Relaxed point defects in MnS (Fm-3m)

Each is one defect in a periodic cell, named by the atoms that it adds and removes. Nearby atoms may have rearranged, and its site needn't be the most stable one. Unless it was free, the lattice is the bulk crystal's, which may come from another functional.

One interstitial H atom (HMn18S18, net moment 1 μB), relaxed in r2SCAN with the lattice free:
37
Lattice="10.2951 -0.0249 0.0239 -7.7393 0.0018 -7.7402 -7.7401 7.901 -0.0007" pbc="T T T"
Mn -2.612 -0.001 -7.718
S 0.034 0.016 -7.709
Mn -5.217 2.539 -7.716
S -2.586 2.588 -7.716
Mn -10.299 2.681 -7.728
S -7.782 2.967 -7.718
Mn -12.866 5.255 -7.737
S -10.357 5.319 -7.722
Mn -5.204 7.437 -7.678
S -12.97 7.889 -7.726
S -2.592 0.024 -5.152
Mn -7.745 2.665 -5.186
Mn -10.321 5.293 -5.156
S -5.185 7.88 -5.178
Mn -0.019 0.009 -5.093
Mn 5.125 -0.018 -5.124
S -5.179 2.622 -5.135
Mn -2.595 2.64 -5.146
S -0.018 2.624 -5.121
Mn -5.18 5.244 -5.137
S -7.745 5.317 -5.127
S -2.605 5.256 -5.136
Mn -2.572 0.031 -2.576
Mn 2.559 -0.01 -2.579
S -2.591 2.647 -2.565
S 2.551 2.598 -2.577
Mn -7.742 5.265 -2.61
S -5.169 5.265 -2.57
Mn -2.592 5.265 -2.56
S -0.017 5.297 -2.588
S -0.007 0.002 -2.502
S 5.135 -0.014 -2.547
Mn 5.122 2.61 -2.541
Mn -0.018 2.66 -2.534
H 0.043 1.112 -0.047
S 2.608 5.076 0.016
Mn -0.002 5.425 -0.004
